Relaxed crystal structures

Cs4Fe3F10 (Cmce), relaxed in r2SCAN+U:
{"group": "Cmce", "cell": {"a": 6.327, "b": 14.364, "c": 14.182}, "sites": [["Cs", "8f", 0, 0.0396, 0.3605], ["Cs", "8f", 0, 0.2445, 0.1038], ["Fe", "4a", 0, 0, 0], ["Fe", "8f", 0, 0.1236, 0.847], ["F", "8e", 0.25, 0.3788, 0.25], ["F", "8f", 0, 0.0205, 0.1486], ["F", "8f", 0, 0.2434, 0.3671], ["F", "16g", 0.2216, 0.0981, 0.9656]]}

ZnFeOF3 (Cc), relaxed in r2SCAN+U:
{"group": "Cc", "cell": {"a": 6.184, "b": 9.364, "c": 5.658, "beta": 123.97}, "sites": [["Fe", "4a", 0.0105, 0.1046, 0.005], ["Zn", "4a", 0.4702, 0.124, 0.9623], ["O", "4a", 0.1367, 0.9714, 0.299], ["F", "4a", 0.8347, 0.2713, 0.7018], ["F", "4a", 0.6477, 0.9753, 0.2861], ["F", "4a", 0.3306, 0.2824, 0.6685]]}

LiFe2OF5 (I41md), relaxed in r2SCAN+U:
{"group": "I4_1md", "cell": {"a": 6.51, "c": 18.301}, "sites": [["Fe", "4a", 0, 0, 0], ["Fe", "4a", 0, 0, 0.1531], ["Fe", "4a", 0, 0, 0.3254], ["Li", "4a", 0, 0, 0.4967], ["Fe", "4a", 0, 0, 0.6559], ["Li", "4a", 0, 0, 0.8282], ["O", "8b", 0, 0.2974, 0.3266], ["F", "8b", 0, 0.306, 0.4914], ["F", "8b", 0, 0.3008, 0.6592], ["F", "8b", 0, 0.3016, 0.8303], ["F", "8b", 0, 0.3039, 0.9882], ["F", "8b", 0, 0.3021, 0.1648]]}

LiFe3O2F6 (P-421m), relaxed in r2SCAN+U:
{"group": "P-42_1m", "cell": {"a": 4.606, "c": 12.349}, "sites": [["Fe", "2c", 0, 0.5, 0.0539], ["Fe", "2c", 0, 0.5, 0.8288], ["Fe", "2c", 0, 0.5, 0.5669], ["Li", "2c", 0, 0.5, 0.3017], ["O", "4e", 0.2962, 0.7962, 0.0654], ["F", "4e", 0.3043, 0.8043, 0.3209], ["F", "4e", 0.2991, 0.7991, 0.5535], ["F", "4e", 0.2992, 0.7992, 0.8064]]}

Mn2FeOF5 (P-421m), relaxed in r2SCAN+U:
{"group": "P-42_1m", "cell": {"a": 4.771, "c": 19.459}, "sites": [["Mn", "2c", 0, 0.5, 0.881], ["Mn", "2c", 0, 0.5, 0.7142], ["Mn", "2c", 0, 0.5, 0.3675], ["Mn", "2c", 0, 0.5, 0.5417], ["Fe", "2c", 0, 0.5, 0.0499], ["Fe", "2c", 0, 0.5, 0.192], ["O", "4e", 0.3046, 0.8046, 0.8793], ["F", "4e", 0.2979, 0.7979, 0.0322], ["F", "4e", 0.2929, 0.7929, 0.2055], ["F", "4e", 0.3102, 0.8102, 0.7204], ["F", "4e", 0.3057, 0.8057, 0.3713], ["F", "4e", 0.3061, 0.8061, 0.5447]]}

Mn2FeOF5 (P-421m), relaxed in r2SCAN:
{"group": "P-42_1m", "cell": {"a": 4.739, "c": 19.395}, "sites": [["Mn", "2c", 0, 0.5, 0.8816], ["Mn", "2c", 0, 0.5, 0.7149], ["Mn", "2c", 0, 0.5, 0.3667], ["Mn", "2c", 0, 0.5, 0.5421], ["Fe", "2c", 0, 0.5, 0.0506], ["Fe", "2c", 0, 0.5, 0.1905], ["O", "4e", 0.2988, 0.7988, 0.8798], ["F", "4e", 0.2985, 0.7985, 0.0335], ["F", "4e", 0.2949, 0.7949, 0.2037], ["F", "4e", 0.309, 0.809, 0.721], ["F", "4e", 0.3056, 0.8056, 0.3706], ["F", "4e", 0.3066, 0.8066, 0.5451]]}

Mn2FeOF5 (Pmn21), relaxed in r2SCAN+U:
{"group": "Pmn2_1", "cell": {"a": 3.189, "b": 14.53, "c": 4.792}, "sites": [["Mn", "2a", 0, 0.2378, 0], ["Mn", "2a", 0, 0.5875, 0.001], ["Fe", "2a", 0, 0.9378, -0.0207], ["O", "2a", 0, 0.0154, 0.293], ["F", "2a", 0, 0.8259, 0.7189], ["F", "2a", 0, 0.1394, 0.6768], ["F", "2a", 0, 0.3456, 0.2954], ["F", "2a", 0, 0.694, 0.3012], ["F", "2a", 0, 0.4793, 0.7074]]}

Mn2FeOF5 (Pca21), relaxed in r2SCAN+U:
{"group": "Pca2_1", "cell": {"a": 5.697, "b": 14.587, "c": 5.23}, "sites": [["Mn", "4a", 0.9327, 0.2375, 0.2519], ["Mn", "4a", 0.9353, 0.5875, 0.25], ["Fe", "4a", 0.9036, 0.9368, 0.2169], ["O", "4a", 0.1285, 0.01, 0.3891], ["F", "4a", 0.1251, 0.8376, 0.0963], ["F", "4a", 0.1498, 0.1536, 0.0285], ["F", "4a", 0.1491, 0.3343, 0.4207], ["F", "4a", 0.1549, 0.682, 0.4304], ["F", "4a", 0.1531, 0.4928, 0.0734]]}
